Relaxed point defects in ZrN2Zn2O (P63mc)

Each is one defect in a periodic cell, named by the atoms that it adds and removes. Nearby atoms may have rearranged, and its site needn't be the most stable one. Unless it was free, the lattice is the bulk crystal's, which may come from another functional.

Zr in place of one N atom (N35O18Zn36Zr19, charge +4, atomic moments summing to 0.7 μB), loosely relaxed in r2SCAN:
108
Lattice="9.7971 0 0 4.8986 8.4846 0 0 0 15.8045" pbc="T T T"
Zr 4.96 2.859 0.009
Zr 3.297 5.671 0.048
Zr 6.572 5.665 0.038
Zr 9.84 5.672 0.036
Zr 6.57 0.012 0.058
Zr 8.196 2.856 0.072
N 3.297 1.861 1.019
N 6.541 1.867 1.019
N 4.925 4.713 1.012
N 8.199 4.728 1.015
N 11.454 4.685 0.987
N 6.568 7.566 1.034
N 9.793 7.556 0.966
N 13.117 7.559 0.993
N 9.917 1.84 1.171
Zn 1.836 0.872 1.828
Zn 3.671 2.199 2.915
Zn 11.436 4.815 2.932
Zn 12.964 7.459 2.938
Zn 9.746 7.563 2.933
Zn 6.425 1.903 2.955
Zn 4.881 4.73 2.969
Zn 8.083 4.79 2.955
Zn 6.452 7.153 2.989
Zr 9.539 2.002 3.185
O 1.384 0.905 3.721
O 4.868 0.937 3.715
O 7.977 0.872 3.749
O 6.514 3.773 3.69
O 3.218 3.864 3.711
O 9.759 3.923 3.75
O 4.782 6.571 3.716
O 8.149 6.612 3.72
O 11.351 6.626 3.695
Zn 4.852 0.937 5.645
Zn 3.214 3.801 5.637
Zn 6.483 3.779 5.621
Zn 4.833 6.616 5.639
Zn 8.149 6.627 5.644
Zn 11.365 6.623 5.621
Zn 8.097 0.948 5.723
Zn 1.603 0.964 5.667
Zn 9.765 3.794 5.717
N 3.198 1.91 6.529
N 6.497 1.911 6.558
N 4.863 4.734 6.563
N 8.121 4.714 6.581
N 11.383 4.723 6.566
N 6.467 7.579 6.562
N 9.759 7.563 6.571
N 13.028 7.572 6.56
Zr 4.85 2.834 7.941
Zr 6.483 5.659 7.933
Zr 13.004 5.67 7.942
Zr 3.209 0.001 7.977
Zr 8.03 2.88 8.042
Zr 11.455 2.877 8.042
Zr 9.735 5.662 7.985
Zr 14.639 8.393 8.039
Zr 11.364 8.482 7.986
N 1.562 0.968 8.878
N 4.848 0.969 8.903
N 8.139 0.968 8.887
N 3.233 3.792 8.932
N 6.459 3.788 8.946
N 9.753 3.756 8.885
N 4.847 6.585 8.941
N 8.106 6.611 8.903
N 11.393 6.604 8.907
Zn 4.9 0.949 10.873
Zn 8.161 0.948 10.869
Zn 1.621 0.951 10.864
Zn 3.266 3.792 10.912
Zn 6.521 3.771 10.929
Zn 9.788 3.767 10.873
Zn 4.881 6.59 10.916
Zn 8.156 6.593 10.875
Zn 11.427 6.601 10.868
O 3.258 1.893 11.537
O 6.523 7.549 11.543
O 9.791 7.543 11.545
O 6.534 1.881 11.583
O 9.79 1.888 11.564
O 4.896 4.718 11.603
O 8.164 4.714 11.578
O 11.416 4.72 11.562
O 13.051 7.552 11.573
Zn 3.298 1.911 13.432
Zn 6.545 7.533 13.439
Zn 9.883 7.502 13.436
Zn 6.563 1.885 13.492
Zn 9.788 1.908 13.464
Zn 4.916 4.725 13.511
Zn 8.187 4.711 13.491
Zn 11.445 4.768 13.462
Zn 13.031 7.531 13.473
N 1.645 0.949 14.41
N 4.92 0.944 14.407
N 3.282 3.777 14.433
N 9.814 3.778 14.445
N 8.177 6.6 14.425
N 11.454 6.595 14.445
N 8.182 0.944 14.473
N 6.555 3.774 14.484
N 4.917 6.615 14.451
Zr 8.284 8.459 15.608
Zr 11.466 2.903 15.663
Zr 4.888 8.458 15.668

Zr in place of one N atom (N35O18Zn36Zr19, charge +6, atomic moments summing to 0.4 μB), relaxed in r2SCAN:
108
Lattice="9.7971 0 0 4.8986 8.4846 0 0 0 15.8045" pbc="T T T"
Zr 4.944 2.834 0.033
Zr 6.569 5.649 0.029
Zr 3.295 5.658 0.051
Zr 9.839 5.657 0.064
Zr 11.467 8.476 0.063
N 3.269 1.857 1.031
N 6.576 1.892 1.002
N 4.93 4.698 1.006
N 8.182 4.677 1.006
N 11.454 4.671 0.99
N 9.795 7.547 0.98
N 13.113 7.548 0.988
N 6.557 7.556 1.035
N 9.872 1.845 1.127
Zn 1.804 0.845 1.846
Zn 6.395 1.935 2.936
Zn 3.631 2.199 2.942
Zn 8.071 4.831 2.936
Zn 11.466 4.846 2.931
Zn 6.453 7.07 2.944
Zn 12.972 7.458 2.93
Zn 9.756 7.581 2.948
Zn 4.879 4.731 2.966
Zr 9.54 2.039 3.142
O 7.991 0.905 3.714
O 4.868 0.955 3.723
O 1.402 1.1 3.742
O 6.529 3.787 3.677
O 3.229 3.886 3.713
O 9.748 3.945 3.72
O 4.787 6.585 3.714
O 8.15 6.638 3.73
O 11.36 6.646 3.712
Zn 1.863 0.819 5.594
Zn 7.861 0.815 5.647
Zn 3.236 3.819 5.637
Zn 6.476 3.806 5.609
Zn 9.765 4.116 5.642
Zn 4.842 6.609 5.639
Zn 11.371 6.641 5.643
Zn 4.862 0.938 5.659
Zn 8.156 6.644 5.662
N 3.218 1.927 6.535
N 6.499 1.932 6.557
N 4.872 4.744 6.573
N 8.118 4.732 6.576
N 11.402 4.738 6.566
N 6.477 7.58 6.553
N 9.767 7.572 6.6
N 13.04 7.57 6.566
Zr 4.851 2.839 7.949
Zr 6.481 5.661 7.948
Zr 3.22 0.003 8.034
Zr 6.465 0.001 8.045
Zr 8.031 2.883 8.03
Zr 11.461 2.886 8.034
Zr 9.741 5.677 8.047
Zr 13.009 5.668 7.955
Zr 14.641 8.398 8.03
N 1.56 0.979 8.868
N 4.853 0.984 8.93
N 8.151 0.978 8.881
N 3.231 3.791 8.934
N 6.476 3.792 8.943
N 9.756 3.753 8.876
N 4.854 6.602 8.939
N 8.103 6.612 8.932
N 11.406 6.607 8.934
Zn 1.613 0.94 10.857
Zn 4.893 0.944 10.903
Zn 8.159 0.943 10.867
Zn 3.261 3.778 10.918
Zn 6.519 3.764 10.929
Zn 9.785 3.762 10.866
Zn 4.876 6.584 10.92
Zn 8.148 6.588 10.908
Zn 11.424 6.593 10.898
O 3.247 1.882 11.541
O 9.787 1.884 11.542
O 6.514 7.544 11.546
O 6.532 1.877 11.583
O 4.891 4.71 11.601
O 8.163 4.704 11.581
O 11.412 4.709 11.569
O 9.788 7.537 11.566
O 13.049 7.548 11.575
Zn 3.29 1.887 13.427
Zn 9.806 1.882 13.429
Zn 6.546 7.514 13.433
Zn 6.542 1.85 13.48
Zn 4.908 4.702 13.5
Zn 8.2 4.716 13.478
Zn 11.437 4.756 13.462
Zn 9.885 7.489 13.45
Zn 13.024 7.509 13.465
N 1.641 0.929 14.419
N 4.916 0.93 14.432
N 8.181 6.581 14.441
N 8.186 0.929 14.459
N 3.279 3.749 14.453
N 9.816 3.746 14.455
N 6.556 3.752 14.493
N 4.916 6.589 14.462
N 11.448 6.58 14.47
Zr 4.88 8.439 15.65
Zr 8.278 8.442 15.611
Zr 1.679 2.893 15.66
Zr 8.168 2.845 15.766

Zr in place of one N atom (N35O18Zn36Zr19, charge -2, atomic moments summing to 0.7 μB), loosely relaxed in r2SCAN:
108
Lattice="9.7971 0 0 4.8986 8.4846 0 0 0 15.8045" pbc="T T T"
Zr 4.975 2.793 0.012
Zr 4.957 8.374 0.03
N 3.287 1.818 0.928
N 6.55 1.793 0.957
N 4.939 4.622 0.981
N 11.505 4.583 1.046
N 6.628 7.486 0.954
N 9.835 7.471 0.959
N 13.043 7.473 0.974
N 8.213 4.626 1.15
Zr 9.853 3.605 2.078
Zn 9.579 1.101 2.544
Zn 3.203 1.909 2.876
Zn 6.504 1.907 2.901
Zn 4.902 4.705 2.901
Zn 11.935 5.096 2.865
Zn 13.037 7.546 2.923
Zn 9.738 7.615 2.903
Zn 6.413 7.683 2.893
Zn 7.786 5.032 3.06
O 7.978 0.868 3.748
O 4.844 0.999 3.652
O 1.588 1.064 3.682
O 3.281 3.775 3.696
O 6.45 3.763 3.72
O 4.86 6.567 3.677
O 11.397 6.728 3.698
O 8.038 6.846 3.699
O 9.54 4.335 3.916
Zn 1.604 0.984 5.576
Zn 4.878 0.975 5.562
Zn 8.15 0.97 5.619
Zn 3.257 3.782 5.608
Zn 6.511 3.78 5.627
Zn 4.885 6.616 5.588
Zn 8.148 6.641 5.601
Zn 11.394 6.616 5.607
Zn 9.782 3.784 5.665
N 3.251 1.915 6.55
N 9.774 1.925 6.545
N 9.781 7.574 6.536
N 6.512 1.914 6.558
N 4.883 4.74 6.557
N 11.427 4.745 6.56
N 8.121 4.764 6.592
N 6.505 7.581 6.552
N 13.051 7.56 6.557
Zr 3.216 0.005 7.924
Zr 6.491 -0.001 7.929
Zr 4.857 2.824 7.942
Zr 11.391 2.829 7.946
Zr 6.49 5.654 7.947
Zr 13.023 5.663 7.94
Zr 14.653 8.477 7.932
Zr 8.117 2.827 7.957
Zr 9.745 5.657 7.953
N 1.606 0.959 8.889
N 4.872 0.951 8.886
N 8.135 0.956 8.894
N 3.241 3.784 8.894
N 6.498 3.784 8.904
N 9.771 3.785 8.899
N 4.869 6.622 8.899
N 8.136 6.626 8.894
N 11.401 6.618 8.888
Zn 1.655 0.918 10.864
Zn 4.928 0.917 10.858
Zn 8.186 0.92 10.866
Zn 9.816 3.743 10.874
Zn 3.301 3.754 10.867
Zn 6.538 3.753 10.875
Zn 4.92 6.584 10.87
Zn 8.181 6.583 10.867
Zn 11.457 6.587 10.86
O 3.289 1.864 11.515
O 6.554 1.866 11.541
O 9.818 1.855 11.546
O 8.177 4.694 11.516
O 11.455 4.696 11.499
O 6.549 7.524 11.54
O 9.817 7.52 11.521
O 13.086 7.525 11.543
O 4.921 4.707 11.55
Zn 3.363 1.823 13.438
Zn 8.197 4.664 13.448
Zn 11.454 4.704 13.421
Zn 6.567 1.829 13.478
Zn 9.826 1.798 13.486
Zn 4.956 4.714 13.49
Zn 6.575 7.496 13.482
Zn 9.835 7.487 13.459
Zn 13.116 7.501 13.481
N 4.942 0.883 14.345
N 3.322 3.74 14.31
N 9.828 3.729 14.286
N 8.193 6.541 14.345
N 11.482 6.561 14.328
N 1.691 0.88 14.37
N 8.196 0.874 14.402
N 6.568 3.715 14.379
N 4.949 6.586 14.409
Zr 1.766 2.765 15.6
Zr 8.237 2.743 15.734
Zr 3.274 5.578 15.741
Zr 9.855 5.602 15.733
Zr 6.655 5.58 15.799
Zr 8.231 8.43 15.779
Zr 11.475 8.423 15.784

Zr in place of one Zn atom (N36O18Zn35Zr19, charge +2), loosely relaxed in r2SCAN:
108
Lattice="9.7971 0 0 4.8986 8.4846 0 0 0 15.8045" pbc="T T T"
Zr 3.293 0.013 0.016
Zr 6.552 0.016 0.014
Zr 4.923 2.846 0.017
Zr 3.287 5.675 0.017
Zr 6.553 5.673 0.013
Zr 9.819 5.679 0.015
N 3.257 1.895 0.971
N 6.55 1.893 0.976
N 9.802 1.889 1.035
N 4.903 4.717 0.985
N 8.172 4.699 0.973
N 11.434 4.701 0.974
N 9.805 7.545 0.983
N 6.521 7.555 0.973
N 13.08 7.553 0.977
Zn 3.371 1.929 2.919
Zn 6.444 1.926 2.924
Zn 8.101 4.791 2.92
Zn 11.516 4.786 2.921
Zn 6.567 7.452 2.92
Zn 13.049 7.451 2.926
Zn 9.812 7.552 2.95
Zr 9.802 1.889 3.041
Zn 4.915 4.726 2.956
O 1.677 0.936 3.647
O 9.812 3.812 3.648
O 4.905 0.941 3.669
O 8.135 0.928 3.65
O 3.273 3.777 3.656
O 6.552 3.775 3.66
O 4.91 6.619 3.658
O 8.186 6.612 3.668
O 11.429 6.608 3.671
Zn 1.687 0.919 5.64
Zn 4.903 0.938 5.604
Zn 8.123 0.918 5.645
Zn 3.276 3.776 5.592
Zn 6.532 3.776 5.596
Zn 9.804 3.829 5.64
Zn 4.904 6.597 5.595
Zn 8.174 6.604 5.603
Zn 11.429 6.606 5.606
N 9.81 1.895 6.427
N 3.281 1.895 6.517
N 6.537 1.895 6.522
N 4.909 4.722 6.521
N 8.173 4.727 6.52
N 11.445 4.725 6.517
N 6.545 7.546 6.519
N 9.806 7.55 6.533
N 13.072 7.544 6.524
Zr 4.873 2.806 7.928
Zr 8.139 2.812 7.933
Zr 11.42 2.814 7.929
Zr 6.51 5.636 7.927
Zr 13.038 5.629 7.929
Zr 14.679 8.457 7.934
Zr 9.781 5.643 7.951
Zr 8.151 8.462 7.951
Zr 11.399 8.458 7.952
N 1.624 0.944 8.874
N 4.894 0.943 8.892
N 8.166 0.939 8.874
N 3.258 3.762 8.883
N 6.531 3.763 8.878
N 9.795 3.758 8.874
N 4.893 6.597 8.879
N 8.159 6.592 8.889
N 11.432 6.591 8.893
Zn 1.619 0.935 10.849
Zn 9.785 3.76 10.849
Zn 4.886 0.935 10.863
Zn 8.152 0.934 10.85
Zn 3.253 3.762 10.858
Zn 6.519 3.762 10.854
Zn 4.886 6.59 10.855
Zn 8.153 6.592 10.861
Zn 11.417 6.59 10.865
O 9.786 1.878 11.549
O 3.253 1.878 11.559
O 6.523 1.879 11.559
O 4.89 4.707 11.562
O 8.155 4.706 11.555
O 11.418 4.704 11.559
O 6.52 7.536 11.557
O 9.787 7.535 11.565
O 13.054 7.536 11.559
Zn 3.272 1.871 13.469
Zn 6.52 1.87 13.469
Zn 9.797 1.884 13.457
Zn 4.897 4.711 13.474
Zn 8.169 4.723 13.464
Zn 11.423 4.723 13.469
Zn 6.543 7.538 13.466
Zn 9.795 7.537 13.478
Zn 13.046 7.536 13.469
N 1.622 0.938 14.432
N 4.893 0.936 14.436
N 8.162 0.937 14.43
N 3.26 3.763 14.435
N 6.531 3.762 14.435
N 9.791 3.757 14.43
N 4.894 6.597 14.438
N 8.157 6.59 14.434
N 11.425 6.59 14.436
Zr 1.681 2.863 15.756
Zr 8.153 2.858 15.755
Zr 4.914 8.469 15.756

Zr in place of one Zn atom (N36O18Zn35Zr19, charge +1, atomic moments summing to 0.7 μB), loosely relaxed in r2SCAN:
108
Lattice="9.7971 0 0 4.8986 8.4846 0 0 0 15.8045" pbc="T T T"
Zr 3.288 0.022 -0.001
Zr 6.558 0.024 0.014
Zr 4.919 2.854 0.006
Zr 3.289 5.671 0.005
Zr 6.552 5.672 0.002
N 3.26 1.876 0.972
N 6.55 1.885 0.977
N 4.907 4.721 0.991
N 8.173 4.699 0.973
N 11.422 4.713 0.971
N 9.803 7.543 0.966
N 6.519 7.556 0.97
N 13.078 7.557 0.974
N 9.789 1.876 1.066
Zn 3.362 1.92 2.914
Zn 6.448 1.918 2.92
Zn 8.102 4.781 2.915
Zn 11.511 4.777 2.914
Zn 6.56 7.452 2.914
Zn 9.806 7.545 2.927
Zn 13.049 7.451 2.918
Zr 9.809 1.894 3.031
Zn 4.909 4.719 2.957
O 1.682 0.925 3.666
O 4.904 0.93 3.671
O 8.134 0.923 3.666
O 3.269 3.77 3.665
O 6.549 3.768 3.668
O 9.808 3.824 3.668
O 4.906 6.615 3.667
O 8.183 6.609 3.67
O 11.424 6.607 3.671
Zn 1.686 0.919 5.64
Zn 4.903 0.937 5.6
Zn 8.125 0.919 5.642
Zn 3.276 3.775 5.591
Zn 6.532 3.775 5.595
Zn 9.804 3.828 5.642
Zn 4.903 6.597 5.594
Zn 8.173 6.604 5.598
Zn 11.428 6.605 5.6
N 3.282 1.894 6.531
N 6.535 1.893 6.533
N 9.81 1.895 6.451
N 4.908 4.722 6.534
N 8.172 4.727 6.533
N 11.445 4.727 6.529
N 6.545 7.544 6.531
N 9.805 7.548 6.539
N 13.07 7.543 6.534
Zr 4.872 2.807 7.934
Zr 8.137 2.813 7.94
Zr 11.422 2.816 7.936
Zr 6.509 5.635 7.935
Zr 13.039 5.629 7.935
Zr 4.881 8.454 7.94
Zr 9.782 5.643 7.957
Zr 8.151 8.462 7.957
Zr 11.399 8.458 7.956
N 1.624 0.943 8.878
N 4.895 0.942 8.895
N 8.166 0.939 8.878
N 3.26 3.763 8.888
N 6.53 3.763 8.884
N 9.795 3.758 8.878
N 4.893 6.596 8.885
N 8.159 6.592 8.892
N 11.432 6.592 8.896
Zn 1.62 0.937 10.856
Zn 4.887 0.937 10.868
Zn 8.154 0.936 10.856
Zn 3.256 3.764 10.865
Zn 6.519 3.764 10.861
Zn 9.786 3.761 10.856
Zn 4.887 6.591 10.862
Zn 8.155 6.593 10.865
Zn 11.42 6.591 10.869
O 9.788 1.879 11.547
O 8.156 4.707 11.55
O 3.253 1.879 11.554
O 6.526 1.88 11.553
O 4.891 4.708 11.562
O 11.419 4.705 11.553
O 6.522 7.538 11.551
O 9.788 7.536 11.556
O 13.056 7.538 11.553
Zn 3.27 1.878 13.471
Zn 6.522 1.873 13.471
Zn 9.8 1.889 13.465
Zn 4.899 4.714 13.483
Zn 8.17 4.724 13.466
Zn 11.426 4.72 13.47
Zn 6.545 7.541 13.467
Zn 9.799 7.542 13.477
Zn 13.047 7.539 13.471
N 1.627 0.94 14.416
N 4.896 0.942 14.407
N 8.161 0.939 14.415
N 3.263 3.768 14.421
N 6.532 3.765 14.419
N 9.792 3.765 14.411
N 4.896 6.604 14.421
N 8.156 6.593 14.414
N 11.431 6.593 14.408
Zr 8.163 2.862 15.748
Zr 4.919 8.478 15.745
Zr 1.672 2.862 15.768
Zr 9.819 5.672 15.798
